Relaxed surfaces of TlAgK4S4 (I222)

Miller indices refer to the conventional cell with roughly a = 7.0 Å, b = 12.8 Å, c = 6.6 Å. A slab's termination, or an adsorbate's site, needn't be the most stable one. Unless it was free, the lattice is the bulk crystal's, which may come from another functional.

A (010) slab (2 Ag, 8 K, 8 S and 2 Tl atoms), relaxed in r2SCAN:
20
Lattice="6.5632 0 0 0 6.9885 0 0 0 25.6121" pbc="T T F"
K 1.581 1.212 7.839
K 4.982 5.776 7.839
S 4.841 2.011 8.215
S 1.722 4.977 8.215
Ag 0 3.494 9.633
Tl 3.282 3.494 9.608
S 1.719 2.029 11.014
S 4.844 4.959 11.014
K 4.983 1.15 11.447
K 1.581 5.838 11.447
K 1.701 2.344 14.166
K 4.862 4.645 14.166
S 5.001 1.465 14.598
S 1.562 5.523 14.598
Tl 0 0 16.004
Ag 3.282 0 15.979
S 1.56 1.483 17.397
S 5.004 5.505 17.397
K 4.863 2.282 17.773
K 1.701 4.706 17.773

A (211) slab (4 Ag, 16 K, 16 S and 4 Tl atoms), relaxed in r2SCAN with the first 18 atoms held:
40
Lattice="7.9845 0 0 0.4688 12.2346 0 0 0 26.4036" pbc="T T F"
Ag 1.349 2.589 10.917
K 8.192 9.245 11.081
S 2.858 7.577 11.547
K 5.891 6.141 11.614
S 1.124 0.065 11.714
K 6.194 1.729 11.778
K 4.254 10.653 12.193
Tl 2.697 5.178 12.416
S 0.295 4.328 12.627
S 6.514 8.742 13.776
Ag 4.046 7.767 13.915
K 2.436 2.189 14.079
S 5.086 0.521 14.545
K 0.604 11.319 14.612
S 3.821 5.243 14.712
K 0.907 6.907 14.777
K 6.482 3.597 15.191
Tl 5.395 10.356 15.414
S 1.757 10.506 7.924
Ag 8.256 8.667 8.023
K 5.824 4.151 8.211
S 0.275 2.348 8.605
K 4.478 8.968 8.602
K 3.096 0.793 8.811
S 6.822 6.952 8.75
K 1.453 5.417 9.195
Tl 8.324 12.149 9.243
S 6.001 11.459 9.831
S 3.851 3.627 10.765
S 3.058 9.396 15.886
K 5.397 7.324 16.871
S 0.826 1.93 17.292
K 2.778 4.354 17.516
Ag 7.401 0.059 17.637
K 3.839 0.453 17.727
S 8.076 5.884 17.721
S 6.538 10.347 17.772
K 1.153 8.817 18.305
Tl 7.26 3.66 18.419
S 5.075 3.038 19.097

A (100) slab (6 Ag, 24 K, 24 S and 6 Tl atoms), relaxed in r2SCAN with the first 24 atoms held:
60
Lattice="6.5632 0 0 0 25.5416 0 0 0 26.0427" pbc="T T F"
Ag 0 6.385 11.274
Tl 3.282 6.385 11.274
Ag 0 19.156 11.274
Tl 3.282 19.156 11.274
K 4.857 1.833 12.424
K 1.706 10.937 12.424
K 4.857 14.604 12.424
K 1.706 23.708 12.424
S 4.843 4.984 12.735
S 1.72 7.787 12.735
S 4.843 17.754 12.735
S 1.72 20.558 12.735
S 1.562 1.402 13.307
S 5.002 11.369 13.307
S 1.562 14.173 13.307
S 5.002 24.14 13.307
K 1.576 4.552 13.619
K 4.988 8.219 13.619
K 1.576 17.323 13.619
K 4.988 20.99 13.619
Tl 0 0 14.768
Ag 3.282 0 14.768
Tl 0 12.771 14.768
Ag 3.282 12.771 14.768
Tl 6.555 25.538 7.26
K 4.922 4.649 8.817
K 1.636 20.89 8.832
Ag 3.288 0.001 8.879
K 1.269 8.477 9.13
K 5.283 17.113 9.123
S 1.496 24.061 9.147
S 5.065 1.5 9.154
S 5.872 13.543 9.444
S 0.743 11.931 9.469
S 1.689 5.154 9.709
S 4.87 20.383 9.688
S 4.778 7.837 9.828
S 1.796 17.699 9.81
K 4.534 10.957 10.108
K 2.028 14.584 10.112
K 1.379 2.092 10.241
K 5.185 23.425 10.246
K 4.661 4.293 15.802
K 1.903 8.502 15.797
K 5.309 17.343 15.931
K 1.252 20.97 15.935
S 5.078 14.228 16.233
S 1.497 24.09 16.215
S 4.971 1.231 16.334
S 1.588 11.544 16.354
S 2.591 18.384 16.598
S 4.025 19.996 16.574
S 1.783 4.885 16.888
S 4.778 7.866 16.896
K 2.001 14.814 16.92
K 4.551 23.45 16.913
K 1.64 1.737 17.226
Ag 0.006 6.384 17.164
K 4.917 11.037 17.211
Tl 3.273 6.389 18.782

A (101) slab (3 Ag, 12 K, 12 S and 3 Tl atoms), relaxed in r2SCAN with the first 10 atoms held:
30
Lattice="7.9845 0 0 -2.2286 7.6672 0 0 0 28.3382" pbc="T T F"
K 3.193 1.2 12.564
S 3.353 6.802 12.787
Tl 0 0 12.926
S 0.16 2.548 13.064
K 5.495 4.266 13.287
K 1.556 5.127 14.861
S -1.105 6.829 15.064
Ag 1.349 1.797 15.318
S 3.816 2.748 15.571
K 6.194 0.668 15.774
S 0.627 3.116 7.867
K 6.207 5.142 8.09
S 3.372 6.771 8.135
Tl 2.572 4.475 8.218
K 2.873 0.851 8.605
S 4.195 3.38 9.947
K 6.895 1.577 10.038
Ag 4.235 5.973 10.556
S -1.113 6.871 10.699
K 1.194 4.828 11.332
K 5.913 4.788 17.298
S 0.278 2.635 17.536
S 2.707 6.116 17.653
Tl 2.684 3.604 17.775
K 2.344 0.159 18.242
K 6.373 0.517 19.705
S 3.607 2.546 19.906
S -1.518 6.189 20.229
Ag 5.031 4.373 20.326
K 0.873 4.339 20.531
